Relaxed surfaces of KIrSSe (P-3m1)

Miller indices refer to the conventional cell with roughly a = 3.8 Å, c = 14.1 Å. A slab's termination, or an adsorbate's site, needn't be the most stable one. Unless it was free, the lattice is the bulk crystal's, which may come from another functional.

A (0001) slab (4 Ir, 4 K, 4 S and 4 Se atoms), relaxed in r2SCAN with the first 6 atoms held:
16
Lattice="3.767 0 0 0 6.5247 0 0 0 29.7122" pbc="T T F"
S 0 2.175 12.295
S 1.884 5.437 12.295
K 0 0 14.602
K 1.884 3.262 14.602
Se 1.884 1.087 17.018
Se 0 4.35 17.018
K 0 0.02 8.036
S 1.884 1.1 10.1
S 0 4.335 10.073
Ir 1.884 3.269 11.183
Ir 0 6.518 11.2
Ir 1.884 3.271 18.277
Ir 0 6.518 18.272
Se 0 2.154 19.503
Se 1.884 5.465 19.534
K 1.884 3.242 21.672

A (10-10) slab (8 Ir, 8 K, 8 S and 8 Se atoms), relaxed in r2SCAN:
32
Lattice="3.767 0 0 0 14.1522 0 0 0 27.5219" pbc="T T F"
Se 0 5.62 7.719
K 1.884 10.246 8
K 1.884 3.087 8.336
S 0 12.654 8.256
Ir 1.884 6.741 8.821
Ir 1.884 13.786 9.139
Se 0 8.136 9.774
S 0 0.987 9.955
Se 1.884 5.796 11.037
S 1.884 13.02 11.264
K 0 10.636 11.79
K 0 3.374 12.061
Ir 0 7.016 12.092
Ir 0 14.132 12.197
S 1.884 1.149 13.226
Se 1.884 8.303 13.187
Se 0 5.849 14.335
S 0 13.004 14.296
Ir 1.884 0.02 15.325
Ir 1.884 7.136 15.43
K 1.884 10.778 15.461
K 1.884 3.516 15.732
S 0 1.132 16.258
Se 0 8.357 16.484
S 1.884 13.166 17.567
Se 1.884 6.016 17.748
Ir 0 0.366 18.383
Ir 0 7.411 18.701
K 0 11.066 19.186
S 1.884 1.498 19.265
K 0 3.906 19.522
Se 1.884 8.532 19.803

A (0001) slab (2 Ir, 2 K, 2 S and 2 Se atoms), relaxed in r2SCAN with the first 3 atoms held:
8
Lattice="3.767 0 0 -1.8835 3.2623 0 0 0 27.2966" pbc="T T F"
Ir 0 0 11.191
S 0 2.175 12.295
K 0 0 14.602
K 0 0 7.839
S 1.884 1.087 10.087
Se 1.884 1.087 16.97
Ir 0 0 18.274
Se 0 2.175 19.475

A (01-14) slab (10 Ir, 10 K, 10 S and 10 Se atoms), relaxed in r2SCAN:
40
Lattice="3.767 0 0 0 19.2502 0 0 0 25.3256" pbc="T T F"
K 0 7.75 7.645
Se 0 4.504 7.695
Se 0 1.226 7.813
K 0 17.122 7.783
Ir 1.884 2.853 7.903
S 0 14.116 8.046
S 0 11.114 8.089
Ir 1.884 12.608 8.208
K 1.884 0.253 10.243
Se 1.884 3.566 10.184
Ir 0 5.167 10.181
Se 1.884 6.858 10.173
K 1.884 10.066 10.276
S 1.884 16.377 10.33
S 1.884 13.333 10.364
Ir 0 14.825 10.376
K 0 2.497 12.643
Se 0 5.758 12.633
S 0 18.573 12.631
Ir 1.884 7.414 12.663
Se 0 9.069 12.693
K 0 12.33 12.682
S 0 15.505 12.695
Ir 1.884 17.039 12.663
Ir 0 0.002 14.949
S 1.884 1.494 14.962
K 1.884 4.761 15.05
S 1.884 17.701 14.996
Ir 0 9.66 15.145
Se 1.884 11.261 15.141
K 1.884 14.574 15.083
Se 1.884 7.969 15.153
Ir 1.884 2.22 17.117
S 0 3.714 17.237
S 0 0.712 17.28
Ir 1.884 11.974 17.423
Se 0 13.601 17.512
K 0 16.955 17.542
Se 0 10.323 17.631
K 0 7.077 17.68

A (01-13) slab (16 Ir, 16 K, 16 S and 16 Se atoms), relaxed in r2SCAN with the first 24 atoms held:
64
Lattice="7.5341 0 0 -1.8835 17.2067 0 0 0 26.2929" pbc="T T F"
Se 1.884 11.177 11.246
Se 5.651 11.177 11.246
K 1.884 14.401 11.66
K 5.651 14.401 11.66
S 0 0.329 12.137
S 3.767 0.329 12.137
Ir 1.884 1.856 12.403
Ir 5.651 1.856 12.403
S 0 3.382 12.67
S 3.767 3.382 12.67
K 0 6.517 13.146
K 3.767 6.517 13.146
Se 0 9.741 13.561
Se 3.767 9.741 13.561
Ir 1.884 11.387 13.745
Ir 5.651 11.387 13.745
Se 0 13.033 13.929
Se 3.767 13.033 13.929
K 0 16.257 14.344
K 3.767 16.257 14.344
S 1.884 2.185 14.82
S 5.651 2.185 14.82
Ir 0 3.711 15.087
Ir 3.767 3.711 15.087
K -0.002 2.662 7.605
Se 0 5.961 8.134
Se 3.767 5.996 8.085
Ir 1.89 7.556 8.44
Ir 5.643 7.556 8.44
Se 0 9.223 8.486
Se 3.767 9.215 8.487
K 0.001 12.369 8.831
K 3.766 12.365 8.83
S 0.003 15.703 9.569
S 3.764 15.702 9.568
Ir 1.883 17.171 9.892
Ir 5.65 17.152 9.896
S 1.879 1.483 9.982
S 5.655 1.483 9.982
K 1.949 4.569 10.281
K 5.585 4.569 10.282
Se 1.883 7.903 10.806
Se 5.651 7.904 10.806
Ir 0 9.493 11.032
Ir 3.767 9.494 11.029
S 1.886 5.181 15.322
S 5.648 5.181 15.322
K 1.82 8.522 15.958
K 5.714 8.522 15.958
Se 1.884 11.751 16.292
Se 5.65 11.751 16.292
Ir 0 13.408 16.315
Ir 3.767 13.415 16.314
Se 1.881 14.999 16.637
Se 5.653 15 16.637
K 0.002 1.059 17.209
K 3.768 1.06 17.21
S 0 4.042 17.49
S 3.767 4.038 17.495
Ir 1.874 5.566 17.549
Ir 5.661 5.566 17.549
S 3.767 7.039 17.819
S 0 6.992 17.85
K 3.767 10.25 18.644

A (01-12) slab (16 Ir, 16 K, 16 S and 16 Se atoms), relaxed in r2SCAN:
64
Lattice="7.5341 0 0 0 15.5839 0 0 0 27.5169" pbc="T T F"
K 0.004 9.616 7.633
K 5.652 1.487 7.742
Se 1.886 4.821 8.675
Se 5.656 4.771 8.726
S 3.762 12.827 8.997
S 7.533 12.775 9.017
Ir 0.012 6.277 9.321
Ir 3.765 6.274 9.328
Ir 5.637 14.144 9.575
Ir 1.888 14.167 9.568
Se 1.895 7.9 9.68
Se 5.648 7.905 9.677
S 3.767 0.068 9.901
S 7.528 0.071 9.893
K 0.074 3.038 10.642
K 3.697 3.043 10.639
K 1.946 10.98 10.608
K 5.583 10.966 10.606
Se 3.769 6.224 11.735
Se 7.533 6.234 11.73
S 1.882 14.161 11.846
S 5.652 14.172 11.856
Ir 1.883 7.756 12.246
Ir 5.652 7.759 12.245
Ir 3.769 15.576 12.332
Ir 7.532 15.578 12.33
Se 0.002 9.366 12.74
S 1.884 1.475 12.781
S 5.649 1.48 12.772
Se 3.765 9.362 12.753
K 0.001 12.46 13.71
K 1.883 4.49 13.807
K 5.653 4.473 13.763
K 3.765 12.477 13.754
S 3.768 15.47 14.745
S 7.533 15.474 14.736
Se 1.881 7.584 14.777
Se 5.652 7.588 14.763
Ir 1.886 1.371 15.187
Ir 5.649 1.373 15.184
Ir 0.001 9.193 15.271
Ir 3.766 9.19 15.272
S 0.002 2.789 15.671
S 3.766 2.778 15.661
Se 1.885 10.716 15.787
Se 5.649 10.726 15.782
K 3.834 5.983 16.91
K 7.471 5.97 16.909
K 1.809 13.912 16.875
K 5.72 13.907 16.877
S 1.89 1.295 17.624
S 5.651 1.298 17.616
Se 3.77 9.045 17.84
Se 7.523 9.049 17.837
Ir 3.781 2.806 17.942
Ir 7.53 2.783 17.949
Ir 1.872 10.673 18.196
Ir 5.652 10.676 18.189
S 5.656 4.123 18.52
S 1.885 4.175 18.5
Se 7.532 12.129 18.842
Se 3.762 12.179 18.79
K 3.765 15.462 19.775
K 1.88 7.334 19.884
